Relaxed point defects in MgSe (Fm-3m)

Each is one defect in a periodic cell, named by the atoms that it adds and removes. Nearby atoms may have rearranged, and its site needn't be the most stable one. Unless it was free, the lattice is the bulk crystal's, which may come from another functional.

Na in place of one Mg atom (Mg26NaSe27, charge +1), loosely relaxed in r2SCAN:
54
Lattice="-8.2086 0 8.2086 0 8.2086 8.2086 -8.2086 8.2086 0" pbc="T T T"
Na -0.285 0.006 0.292
Mg -5.467 2.778 2.69
Se -2.736 2.765 2.739
Se -5.482 5.564 2.669
Mg -10.899 8.208 2.695
Mg -8.219 5.482 2.765
Mg -8.214 10.936 2.76
Se -8.197 8.21 2.913
Mg -5.532 8.212 2.942
Se -5.405 2.816 5.397
Mg -10.895 5.433 5.465
Se -8.195 5.463 5.478
Mg -5.456 5.482 5.455
Se -2.67 5.562 5.485
Se -10.861 8.209 5.465
Mg -8.196 8.206 5.48
Se -5.52 8.21 5.52
Mg -2.941 8.213 5.535
Mg -10.901 10.983 5.468
Se -8.193 10.955 5.479
Mg -8.139 2.798 5.564
Mg -8.132 13.62 5.571
Se -14.118 8.22 7.657
Mg -5.568 2.801 8.133
Mg -5.564 13.626 8.136
Mg -8.222 5.487 8.224
Se -5.477 5.46 8.194
Mg -2.76 5.483 8.221
Se -11.029 5.577 8.195
Mg -10.748 8.21 8.175
Se -8.158 8.21 8.16
Mg -5.476 8.209 8.197
Se -2.905 8.21 8.2
Se -11.034 10.844 8.197
Mg -8.224 10.934 8.227
Mg -2.759 10.94 8.216
Se -5.476 10.958 8.194
Se -8.271 2.891 8.271
Se -8.27 13.532 8.278
Mg -8.171 8.213 10.755
Mg -5.463 5.434 10.897
Mg -10.94 5.483 10.942
Se -5.464 8.209 10.863
Se -13.687 10.859 10.876
Mg -10.941 10.941 10.942
Se -10.947 13.654 10.948
Se -8.192 5.574 11.033
Se -10.948 8.212 10.953
Se -8.197 10.85 11.032
Mg -5.161 8.207 13.369
Se -13.602 13.603 13.607
Mg -13.661 10.938 13.66
Se -10.877 10.86 13.689
Se -7.67 8.206 14.117

Na in place of one Mg atom (Mg63NaSe64, charge -1), relaxed in r2SCAN:
128
Lattice="-10.9448 0 10.9448 0 10.9448 10.9448 -10.9448 10.9448 0" pbc="T T T"
Na 0 0.001 0
Mg -2.712 2.713 0.001
Mg -5.472 5.473 0
Mg -8.232 8.233 -0.001
Mg -2.712 0 2.712
Se -2.74 2.74 2.74
Mg 0 2.713 2.712
Se -5.472 5.473 2.742
Mg -10.945 8.233 2.713
Se -8.205 8.206 2.739
Mg -8.232 10.945 2.712
Se -10.945 10.945 2.856
Mg -5.472 0 5.472
Se -5.472 2.743 5.472
Mg -10.945 5.473 5.472
Se -8.202 5.473 5.472
Mg -5.472 5.473 5.472
Se -2.743 5.473 5.472
Mg 0 5.473 5.473
Mg -13.678 8.212 5.469
Se -10.945 8.195 5.477
Mg -8.212 8.212 5.469
Se -5.472 8.203 5.472
Se -13.694 10.945 5.477
Mg -10.945 10.945 5.484
Se -8.194 10.945 5.477
Mg -5.472 10.945 5.472
Mg -13.678 13.678 5.469
Se -10.945 13.695 5.477
Mg -8.212 13.678 5.469
Mg -8.232 0 8.232
Mg -10.944 2.713 8.233
Se -8.205 2.74 8.205
Mg -13.678 5.469 8.212
Se -10.945 5.478 8.195
Mg -8.212 5.469 8.212
Se -5.472 5.473 8.202
Mg -16.42 8.212 8.212
Se -13.682 8.208 8.208
Mg -10.945 8.201 8.201
Se -8.208 8.208 8.208
Mg -5.469 8.212 8.212
Se -2.739 8.206 8.206
Mg 0.001 8.233 8.233
Se -16.412 10.945 8.195
Mg -13.689 10.945 8.2
Se -10.945 10.945 8.215
Mg -8.201 10.945 8.201
Se -5.477 10.945 8.195
Mg -2.713 10.945 8.233
Mg -16.421 13.678 8.212
Se -13.682 13.682 8.208
Mg -10.945 13.689 8.2
Se -8.208 13.682 8.208
Mg -5.469 13.678 8.212
Mg -13.678 16.421 8.212
Se -10.945 16.413 8.195
Mg -8.212 16.421 8.212
Mg -8.233 2.713 10.944
Se -10.945 2.856 10.945
Se -13.695 5.478 10.945
Mg -10.945 5.484 10.945
Se -8.195 5.478 10.945
Mg -5.472 5.473 10.945
Se -16.412 8.195 10.945
Mg -13.689 8.201 10.945
Se -10.944 8.215 10.945
Mg -8.2 8.201 10.945
Se -5.477 8.195 10.945
Mg -2.712 8.233 10.946
Se -19.034 10.946 10.944
Mg -16.406 10.945 10.945
Se -13.674 10.945 10.944
Mg -10.944 10.945 10.945
Se -8.215 10.945 10.945
Mg -5.484 10.945 10.945
Se -2.855 10.945 10.945
Se -16.412 13.695 10.945
Mg -13.689 13.69 10.945
Se -10.945 13.675 10.945
Mg -8.2 13.689 10.945
Se -5.477 13.695 10.945
Se -13.694 16.413 10.945
Mg -10.945 16.406 10.945
Se -8.195 16.413 10.945
Se -10.945 19.035 10.945
Mg -13.678 5.47 13.678
Se -10.945 5.478 13.695
Mg -8.212 5.469 13.678
Mg -16.421 8.212 13.678
Se -13.682 8.208 13.682
Mg -10.944 8.201 13.689
Se -8.208 8.208 13.682
Mg -5.469 8.212 13.678
Se -16.412 10.945 13.695
Mg -13.688 10.945 13.689
Se -10.944 10.945 13.674
Mg -8.2 10.945 13.689
Se -5.477 10.945 13.694
Se -19.15 13.684 13.684
Mg -16.421 13.678 13.678
Se -13.682 13.682 13.682
Mg -10.944 13.689 13.689
Se -8.208 13.682 13.682
Mg -5.469 13.678 13.678
Se -16.417 16.417 13.687
Mg -13.678 16.421 13.678
Se -10.945 16.413 13.695
Mg -8.212 16.421 13.678
Se -13.685 19.15 13.685
Mg -13.678 8.212 16.421
Se -10.945 8.195 16.412
Mg -8.212 8.212 16.421
Se -13.695 10.945 16.413
Mg -10.945 10.945 16.406
Se -8.195 10.945 16.413
Se -16.417 13.687 16.417
Mg -13.678 13.678 16.421
Se -10.945 13.695 16.412
Mg -8.212 13.678 16.421
Se -19.147 16.417 16.417
Mg -16.417 16.417 16.417
Se -13.687 16.417 16.417
Se -16.417 19.147 16.417
Se -10.944 10.945 19.034
Se -16.417 16.417 19.147
Se -19.149 19.15 19.15
Se -13.684 13.684 19.151

Cu in place of one Mg atom (CuMg26Se27, charge +1), relaxed in r2SCAN:
54
Lattice="-8.2086 0 8.2086 0 8.2086 8.2086 -8.2086 8.2086 0" pbc="T T T"
Se -8.202 8.219 2.499
Se -2.718 2.741 2.734
Se -5.47 5.465 2.739
Mg -10.932 8.22 2.742
Mg -5.453 2.751 2.753
Mg -2.735 5.472 2.753
Se -8.2 5.561 5.423
Se -8.198 10.876 5.423
Se -5.476 2.74 5.49
Mg -2.736 2.75 5.471
Mg -8.2 2.783 5.523
Mg -10.946 5.478 5.473
Mg -5.455 5.474 5.474
Se -2.72 5.465 5.485
Mg -13.677 8.217 5.482
Se -10.94 8.218 5.48
Se -5.453 8.219 5.477
Mg -8.199 13.649 5.527
Mg -8.184 8.217 5.551
Mg -10.893 2.784 8.218
Mg -5.509 2.786 8.22
Se -8.203 2.966 8.214
Mg -8.202 5.545 8.217
Se -10.998 5.562 8.219
Se -5.403 5.563 8.217
Cu -16.408 8.223 8.218
Se -13.931 8.22 8.215
Mg -10.858 8.216 8.232
Se -8.201 8.219 8.217
Mg -5.546 8.218 8.199
Se -2.467 8.216 8.218
Se -10.995 10.873 8.217
Mg -8.198 10.891 8.218
Se -5.403 10.871 8.217
Se -8.198 13.467 8.22
Mg -10.889 13.648 8.216
Mg -5.508 13.648 8.219
Mg -8.201 2.785 10.91
Mg -8.219 8.217 10.88
Se -10.925 13.696 10.944
Mg -8.2 13.65 10.911
Se -8.202 5.56 11.013
Mg -13.67 8.219 10.96
Se -10.947 8.216 10.958
Se -5.46 8.219 10.953
Se -8.199 10.873 11.011
Se -13.68 10.972 10.952
Mg -10.944 10.963 10.962
Mg -13.664 13.689 10.963
Mg -10.941 8.217 13.682
Mg -13.664 10.964 13.685
Se -10.928 10.969 13.697
Se -13.683 13.694 13.701
Se -8.199 8.216 13.938

Cu in place of one Mg atom (CuMg26Se27, atomic moments summing to 0.8 μB), loosely relaxed in r2SCAN:
54
Lattice="-8.2086 0 8.2086 0 8.2086 8.2086 -8.2086 8.2086 0" pbc="T T T"
Se -8.203 8.22 2.616
Mg -5.463 2.749 2.745
Se -2.724 2.746 2.742
Se -5.466 5.473 2.743
Mg -2.73 5.477 2.748
Mg -10.926 8.218 2.737
Se -8.198 5.526 5.444
Se -8.197 10.909 5.444
Se -5.468 2.746 5.483
Mg -8.199 2.754 5.515
Mg -10.936 5.479 5.482
Mg -5.461 5.478 5.479
Se -2.725 5.473 5.483
Mg -13.683 8.218 5.489
Se -10.938 8.219 5.483
Mg -8.19 8.217 5.498
Se -5.455 8.218 5.476
Mg -10.936 10.957 5.481
Mg -8.199 13.679 5.517
Mg -10.901 2.755 8.218
Mg -5.502 2.756 8.217
Se -8.202 2.904 8.215
Se -10.976 5.527 8.22
Mg -8.201 5.524 8.217
Se -5.425 5.527 8.216
Cu -16.408 8.224 8.217
Se -13.817 8.219 8.213
Mg -10.913 8.217 8.227
Se -8.2 8.217 8.218
Mg -5.487 8.218 8.208
Se -2.583 8.215 8.222
Se -10.976 10.908 8.22
Mg -8.201 10.91 8.216
Se -5.425 10.908 8.215
Se -8.199 13.528 8.218
Mg -10.898 13.679 8.218
Mg -5.501 13.68 8.218
Mg -8.2 2.756 10.918
Mg -13.683 8.218 10.946
Mg -8.21 8.218 10.937
Mg -8.2 13.681 10.918
Se -8.202 5.525 10.989
Se -10.946 8.218 10.958
Se -5.462 8.218 10.952
Se -8.202 10.909 10.989
Se -13.675 10.962 10.953
Mg -10.938 10.958 10.957
Mg -13.671 13.688 10.955
Se -10.932 13.69 10.952
Mg -10.927 8.217 13.697
Mg -13.669 10.958 13.688
Se -10.933 10.962 13.692
Se -13.675 13.69 13.694
Se -8.197 8.215 13.818

Cu in place of one Mg atom (CuMg63Se64, charge -1), relaxed in r2SCAN:
128
Lattice="-10.9448 0 10.9448 0 10.9448 10.9448 -10.9448 10.9448 0" pbc="T T T"
Mg -5.463 5.466 0.004
Mg -8.19 8.192 0.038
Mg -2.677 0.004 2.677
Mg -5.465 2.733 2.732
Se -2.743 2.743 2.743
Mg -8.215 5.478 2.742
Se -5.478 5.479 2.745
Se -8.205 8.207 2.744
Mg -5.476 8.217 2.741
Mg -10.953 8.278 2.74
Mg -8.276 10.955 2.749
Se -10.947 10.947 2.828
Mg -10.95 10.951 5.445
Mg -5.465 0.004 5.465
Mg -8.217 2.743 5.477
Se -5.478 2.746 5.479
Mg -2.731 2.733 5.465
Se -8.207 5.475 5.476
Mg -5.474 5.476 5.475
Se -2.745 5.48 5.478
Mg -0.003 5.467 5.463
Mg -13.683 8.218 5.472
Se -10.946 8.192 5.483
Mg -8.215 8.216 5.48
Se -5.473 8.208 5.474
Mg -2.741 8.218 5.476
Se -13.7 10.948 5.476
Se -8.189 10.947 5.487
Se -10.946 13.703 5.475
Mg -8.217 13.684 5.472
Mg -8.187 0.036 8.188
Se -8.205 2.74 8.206
Mg -5.476 2.743 8.217
Mg -13.682 5.473 8.217
Se -10.944 5.485 8.189
Mg -8.215 5.48 8.216
Se -5.475 5.476 8.207
Mg -2.742 5.478 8.215
Mg -16.421 8.211 8.212
Se -13.686 8.213 8.213
Mg -10.947 8.205 8.202
Se -8.212 8.214 8.213
Mg -5.479 8.216 8.215
Se -2.742 8.207 8.205
Mg -0.037 8.192 8.191
Se -16.411 10.945 8.203
Mg -13.676 10.95 8.193
Se -10.942 10.944 8.205
Mg -8.205 10.949 8.205
Se -5.486 10.947 8.189
Se -13.685 13.688 8.212
Mg -10.948 13.68 8.192
Se -8.212 13.687 8.213
Mg -5.472 13.684 8.217
Se -10.944 16.414 8.202
Mg -8.21 16.422 8.211
Mg -10.954 2.747 8.272
Mg -2.749 10.955 8.276
Mg -13.616 2.676 10.947
Se -10.943 2.823 10.943
Mg -10.948 5.441 10.948
Se -13.698 5.476 10.946
Se -8.189 5.485 10.945
Se -16.411 8.203 10.945
Mg -13.676 8.193 10.948
Se -10.942 8.205 10.942
Mg -8.201 8.204 10.948
Se -5.482 8.192 10.946
Mg -16.379 10.942 10.941
Se -13.666 10.946 10.943
Mg -10.933 10.938 10.933
Se -8.204 10.943 10.942
Se -2.826 10.946 10.947
Mg -5.443 10.951 10.95
Se -16.42 13.687 10.945
Mg -13.692 13.697 10.948
Se -10.943 13.673 10.943
Mg -8.191 13.679 10.949
Se -5.474 13.702 10.947
Mg -16.413 16.417 10.949
Se -13.681 16.427 10.944
Mg -10.938 16.394 10.938
Se -8.201 16.413 10.944
Mg -8.271 2.745 10.955
Mg -2.738 8.277 10.954
Se -19.053 10.991 11.002
Se -10.983 19.072 10.986
Mg -10.947 2.677 13.617
Mg -13.676 5.465 13.677
Se -10.946 5.476 13.699
Mg -8.216 5.472 13.683
Se -13.685 8.212 13.685
Mg -10.948 8.194 13.677
Se -8.212 8.213 13.686
Mg -5.471 8.218 13.683
Se -16.421 10.947 13.684
Mg -13.693 10.95 13.693
Se -10.942 10.946 13.665
Mg -8.193 10.95 13.676
Se -5.476 10.947 13.7
Se -19.148 13.698 13.696
Mg -16.426 13.68 13.679
Se -13.684 13.688 13.684
Mg -10.947 13.698 13.692
Se -8.212 13.688 13.686
Se -16.417 16.419 13.689
Mg -13.677 16.429 13.678
Se -10.944 16.427 13.681
Se -13.695 19.151 13.695
Se -10.944 8.204 16.411
Mg -8.211 8.211 16.421
Se -13.685 10.947 16.42
Mg -10.941 10.943 16.377
Se -8.203 10.945 16.411
Mg -16.415 10.951 16.415
Se -16.418 13.691 16.418
Mg -13.679 13.68 16.426
Se -10.945 13.688 16.42
Se -19.15 16.428 16.426
Mg -16.419 16.42 16.419
Se -13.689 16.419 16.417
Mg -10.949 16.417 16.413
Se -16.427 19.151 16.427
Se -11.002 10.995 19.05
Se -13.696 13.698 19.148
Se -16.426 16.428 19.151
Se -19.163 19.165 19.163
Cu -21.079 21.114 21.072
